Relaxed structures from a DFT study of C2 adsorbed on Al/Ni-terminated NiAl(110)

They can include metastable forms and reference structures, such as a clean host or a free molecule. Learned potentials proposed many of the starting structures, and made any amorphous part.

A slab (Al32C2Ni32), relaxed in rev-vdW-DF2 with the first 32 atoms held:
66
Lattice="9.9787 0 0 -3.3262 9.408 0 0 0 20" pbc="T T F"
Ni 0 0 6
Al 2.495 0 6
Ni 4.989 0 6
Al 7.484 0 6
Al -0.832 2.352 6
Ni 1.663 2.352 6
Al 4.158 2.352 6
Ni 6.652 2.352 6
Ni -1.663 4.704 6
Al 0.832 4.704 6
Ni 3.326 4.704 6
Al 5.821 4.704 6
Al -2.495 7.056 6
Ni 0 7.056 6
Al 2.495 7.056 6
Ni 4.989 7.056 6
Al 0.832 1.176 8.037
Ni 3.326 1.176 8.037
Al 5.821 1.176 8.037
Ni 8.316 1.176 8.037
Ni 0 3.528 8.037
Al 2.495 3.528 8.037
Ni 4.989 3.528 8.037
Al 7.484 3.528 8.037
Al -0.832 5.88 8.037
Ni 1.663 5.88 8.037
Al 4.158 5.88 8.037
Ni 6.653 5.88 8.037
Ni -1.663 8.232 8.037
Al 0.832 8.232 8.037
Ni 3.326 8.232 8.037
Al 5.821 8.232 8.037
Al 2.495 0 10.023
Ni 1.666 2.353 10.02
Al 4.145 2.361 10.047
Ni -1.663 4.706 10.02
Al 0.831 4.703 10.046
Ni 3.325 4.701 10.02
Al 5.821 4.704 10.023
Al -2.482 7.046 10.047
Ni -0.003 7.053 10.02
Ni 5.01 0.032 10.076
Al 7.484 0 10.071
Ni 6.63 2.322 10.075
Al 9.142 2.345 10.058
Al 2.499 7.063 10.057
Ni 5.012 7.086 10.076
Ni 6.632 9.376 10.076
Ni -1.607 8.231 11.95
Ni 3.27 1.174 11.95
Ni 8.349 1.221 12.028
Ni 0.011 3.543 11.969
Ni 4.971 3.579 11.951
Ni 6.669 5.827 11.951
Ni 1.651 5.862 11.968
Ni 3.292 8.185 12.027
Al 0.841 1.184 12.129
Al 7.489 3.539 12.13
Al 4.152 5.868 12.13
Al 0.823 8.223 12.129
Al 2.487 3.533 12.165
Al -0.824 5.874 12.165
Al 5.647 1.299 12.29
Al 5.996 8.11 12.289
C 6.955 0.373 13.383
C 4.687 9.034 13.383

A slab (Al32C2Ni32), relaxed in rev-vdW-DF2 with the first 32 atoms held:
66
Lattice="9.9787 0 0 -3.3262 9.408 0 0 0 20" pbc="T T F"
Ni 0 0 6
Al 2.495 0 6
Ni 4.989 0 6
Al 7.484 0 6
Al -0.832 2.352 6
Ni 1.663 2.352 6
Al 4.158 2.352 6
Ni 6.652 2.352 6
Ni -1.663 4.704 6
Al 0.832 4.704 6
Ni 3.326 4.704 6
Al 5.821 4.704 6
Al -2.495 7.056 6
Ni 0 7.056 6
Al 2.495 7.056 6
Ni 4.989 7.056 6
Al 0.832 1.176 8.037
Ni 3.326 1.176 8.037
Al 5.821 1.176 8.037
Ni 8.316 1.176 8.037
Ni 0 3.528 8.037
Al 2.495 3.528 8.037
Ni 4.989 3.528 8.037
Al 7.484 3.528 8.037
Al -0.832 5.88 8.037
Ni 1.663 5.88 8.037
Al 4.158 5.88 8.037
Ni 6.653 5.88 8.037
Ni -1.663 8.232 8.037
Al 0.832 8.232 8.037
Ni 3.326 8.232 8.037
Al 5.821 8.232 8.037
Ni 1.644 2.346 10.049
Al 9.136 2.346 10.035
Al 0.813 4.702 10.03
Ni 8.294 4.702 10.024
Ni 0.006 7.034 10.014
Al 2.517 7.068 10.031
Ni 5.005 7.066 10.037
Al 7.483 7.051 10.042
Al -0.838 9.39 10.03
Ni 0.023 0.017 10.063
Ni 5 0.018 10.054
Al 7.511 0.006 10.061
Al 4.153 2.364 10.073
Ni 6.638 2.357 10.054
Ni 3.325 4.687 10.05
Al 5.803 4.689 10.111
Ni 3.458 0.928 11.945
Ni -0.061 3.511 11.927
Ni 1.674 5.918 11.924
Ni 8.395 1.194 12.005
Ni 6.677 5.914 11.989
Ni -1.664 8.198 11.958
Ni 3.377 8.225 11.983
Al 2.374 3.67 12.103
Al 5.925 1.143 12.155
Ni 4.968 3.491 12.169
Al 7.478 3.542 12.18
Al -0.823 5.866 12.158
Al 4.181 5.898 12.151
Al 0.877 8.137 12.153
Al 5.859 8.25 12.196
Al 0.935 1.22 12.363
C 3.722 2.546 13.247
C 2.549 1.978 13.418

A slab (Al32C2Ni32), relaxed in rev-vdW-DF2 with the first 32 atoms held:
66
Lattice="9.9787 0 0 -3.3262 9.408 0 0 0 20" pbc="T T F"
Ni 0 0 6
Al 2.495 0 6
Ni 4.989 0 6
Al 7.484 0 6
Al -0.832 2.352 6
Ni 1.663 2.352 6
Al 4.158 2.352 6
Ni 6.652 2.352 6
Ni -1.663 4.704 6
Al 0.832 4.704 6
Ni 3.326 4.704 6
Al 5.821 4.704 6
Al -2.495 7.056 6
Ni 0 7.056 6
Al 2.495 7.056 6
Ni 4.989 7.056 6
Al 0.832 1.176 8.037
Ni 3.326 1.176 8.037
Al 5.821 1.176 8.037
Ni 8.316 1.176 8.037
Ni 0 3.528 8.037
Al 2.495 3.528 8.037
Ni 4.989 3.528 8.037
Al 7.484 3.528 8.037
Al -0.832 5.88 8.037
Ni 1.663 5.88 8.037
Al 4.158 5.88 8.037
Ni 6.653 5.88 8.037
Ni -1.663 8.232 8.037
Al 0.832 8.232 8.037
Ni 3.326 8.232 8.037
Al 5.821 8.232 8.037
Ni 1.663 2.352 10.028
Ni 6.652 2.352 10.028
Ni -1.657 4.713 10.03
Al 0.851 4.714 10.034
Al 2.492 7.034 10.034
Al -2.491 7.078 10.034
Ni 0 7.056 10.032
Ni 4.989 7.056 10.028
Al -0.851 9.398 10.034
Ni 1.657 9.399 10.029
Al 7.486 0.01 10.081
Ni 9.943 0.025 10.095
Al 9.139 2.347 10.081
Al 4.166 2.356 10.081
Ni 3.363 4.678 10.095
Al 5.82 4.694 10.081
Ni 3.27 1.118 11.948
Ni 0.056 3.586 11.947
Ni 6.689 5.952 11.948
Ni 3.29 8.16 11.947
Ni 1.668 5.877 11.984
Ni -1.668 8.235 11.984
Al 5.738 1.059 12.092
Ni 8.352 1.15 12.123
Ni 4.954 3.553 12.122
Al 7.567 3.645 12.092
Al 0.847 1.19 12.168
Al 2.479 3.514 12.168
Al -0.812 5.907 12.194
Al 4.166 5.899 12.168
Al 0.813 8.205 12.194
Al 5.813 8.213 12.168
C 7.184 1.976 13.38
C 6.122 2.727 13.38
